Relaxed surfaces of SrNi2Pt3 (P6/mmm)

Miller indices refer to the conventional cell with roughly a = 5.4 Å, c = 4.1 Å. A slab's termination, or an adsorbate's site, needn't be the most stable one. Unless it was free, the lattice is the bulk crystal's, which may come from another functional.

A (21-30) slab (24 Ni, 36 Pt and 12 Sr atoms), relaxed in r2SCAN:
72
Lattice="8.0519 0 0 0 14.2701 0 0 0 25.9928" pbc="T T F"
Pt 6.037 2.096 7.817
Sr 4.023 9.14 7.956
Ni 4.029 5.825 8.37
Ni 0.014 6.281 8.615
Pt 2.106 11.751 8.613
Pt 5.936 11.766 8.616
Pt 6.176 4.637 8.669
Ni 4.021 3.25 8.823
Pt 1.921 4.632 8.822
Ni 0.029 3.034 8.921
Sr 4.042 0.04 9.333
Sr 8.01 14.207 9.44
Pt 2.196 7.13 9.508
Pt 5.84 7.08 9.524
Ni 8.049 11.06 9.835
Ni 4.025 11.301 10.149
Pt 2.053 2.494 10.313
Ni 8.043 8.124 10.276
Pt 6.012 2.551 10.383
Pt 2.034 9.676 10.38
Pt 6.009 9.667 10.354
Ni 4.026 8.19 10.883
Pt 1.9 12.213 11.217
Pt 6.144 12.209 11.225
Sr 4.023 5.066 11.31
Sr 8.039 5.128 11.342
Ni 0.017 2.035 11.764
Ni 4.018 1.984 11.813
Pt 1.994 0.476 12.069
Pt 6.057 0.494 12.092
Pt 1.883 7.681 12.143
Pt 6.164 7.69 12.148
Ni 4.025 13.213 12.2
Ni 8.05 13.216 12.536
Sr 8.049 10.152 12.913
Pt 2.015 3.029 13.005
Pt 6.041 3.087 12.99
Sr 4.023 10.234 13.082
Ni 4.024 7.17 13.459
Ni -0.001 7.173 13.796
Pt 2.138 12.696 13.848
Pt 2.031 5.623 13.903
Pt 6.019 5.64 13.926
Pt 5.909 12.706 13.853
Ni 4.043 4.081 14.231
Ni 8.044 4.132 14.183
Sr 4.013 0.988 14.654
Sr 8.049 1.05 14.685
Pt 2.118 8.178 14.77
Pt 5.925 8.174 14.778
Ni 0 12.195 15.112
Pt 1.986 3.565 15.613
Pt 1.984 10.72 15.642
Pt 6.059 10.71 15.616
Pt 6.079 3.622 15.682
Ni 4.017 12.263 15.719
Ni 8.051 9.086 15.846
Ni 4.023 9.327 16.161
Pt 1.813 13.306 16.472
Pt 6.222 13.256 16.487
Sr 3.984 6.179 16.555
Sr 0.016 6.076 16.663
Ni 4.054 3.083 17.074
Pt 5.947 1.485 17.174
Ni 8.046 2.866 17.172
Pt 2.15 1.479 17.326
Pt 1.91 8.62 17.38
Pt 6.133 8.635 17.383
Ni 4.04 14.105 17.379
Ni 0.003 0.292 17.626
Sr 8.049 11.246 18.04
Pt 2.011 4.021 18.178

A (21-32) slab (32 Ni, 48 Pt and 16 Sr atoms), relaxed in r2SCAN with the first 38 atoms held:
96
Lattice="12.3331 0 0 5.2568 12.392 0 0 0 25.576" pbc="T T F"
Ni 7.616 2.001 10.797
Ni 10.244 8.197 10.797
Pt 10.109 2.251 11.239
Sr 11.423 5.349 11.239
Pt 12.738 8.447 11.239
Sr 14.052 11.545 11.239
Ni 12.603 2.502 11.682
Ni 15.231 8.698 11.682
Pt 2.174 4.176 11.903
Pt 8.34 4.176 11.903
Pt 4.802 10.372 11.903
Pt 10.969 10.372 11.903
Ni 4.077 5.85 12.124
Ni 6.706 12.046 12.124
Sr 5.257 3.002 12.567
Pt 6.571 6.1 12.567
Sr 7.885 9.198 12.567
Pt 9.199 12.296 12.567
Ni 6.436 0.154 13.009
Ni 9.065 6.35 13.009
Pt 2.174 1.828 13.23
Pt 8.34 1.828 13.23
Pt 4.802 8.024 13.23
Pt 10.969 8.024 13.23
Ni 10.244 3.502 13.452
Ni 12.872 9.698 13.452
Sr 11.423 0.654 13.894
Pt 12.738 3.752 13.894
Sr 14.052 6.85 13.894
Pt 15.366 9.948 13.894
Ni 2.898 4.002 14.337
Ni 5.526 10.198 14.337
Pt 4.802 5.677 14.558
Pt 10.969 5.677 14.558
Pt 7.43 11.873 14.558
Pt 13.597 11.873 14.558
Ni 4.077 1.155 14.779
Ni 6.706 7.351 14.779
Ni 3.946 3.496 7.748
Ni 6.574 9.692 7.748
Pt 5.855 5.112 8.042
Pt 8.483 11.308 8.042
Ni 5.002 0.558 8.146
Pt 11.798 5.022 8.118
Ni 7.631 6.754 8.146
Pt 14.426 11.218 8.118
Sr 8.806 3.818 8.521
Sr 11.434 10.014 8.521
Pt 7.511 0.731 8.65
Pt 10.139 6.927 8.65
Ni 10.06 0.929 9.021
Ni 12.688 7.125 9.021
Pt 5.75 2.678 9.233
Pt 8.379 8.874 9.233
Pt 11.862 2.729 9.301
Ni 13.824 4.421 9.343
Pt 14.49 8.925 9.301
Ni 16.452 10.617 9.343
Sr 2.567 1.487 9.868
Pt 3.941 4.571 9.945
Sr 5.195 7.683 9.868
Pt 6.569 10.767 9.945
Ni 6.449 4.833 10.386
Ni 9.077 11.029 10.386
Pt 5.681 0.343 10.579
Pt 11.933 0.349 10.572
Pt 8.309 6.539 10.579
Pt 14.561 6.545 10.572
Pt 6.572 1.441 15.205
Sr 7.888 4.503 15.167
Pt 9.201 7.637 15.205
Sr 10.516 10.699 15.167
Ni 9.074 1.669 15.628
Ni 11.702 7.865 15.628
Pt 4.738 3.33 15.931
Pt 11.01 3.355 15.917
Pt 7.366 9.526 15.931
Pt 13.638 9.551 15.917
Ni 12.926 5.044 16.065
Ni 15.554 11.24 16.065
Pt 3.025 5.351 16.508
Pt 5.653 11.547 16.508
Sr 1.688 2.179 16.623
Sr 4.317 8.375 16.623
Ni 5.608 5.455 16.962
Ni 8.236 11.651 16.962
Pt 4.791 0.911 17.141
Pt 10.937 0.973 17.111
Pt 7.419 7.107 17.141
Pt 13.565 7.169 17.111
Ni 6.71 2.733 17.374
Ni 9.339 8.929 17.374
Pt 9.115 2.864 17.765
Sr 10.459 5.95 17.752
Pt 11.743 9.06 17.765
Sr 13.088 12.146 17.752
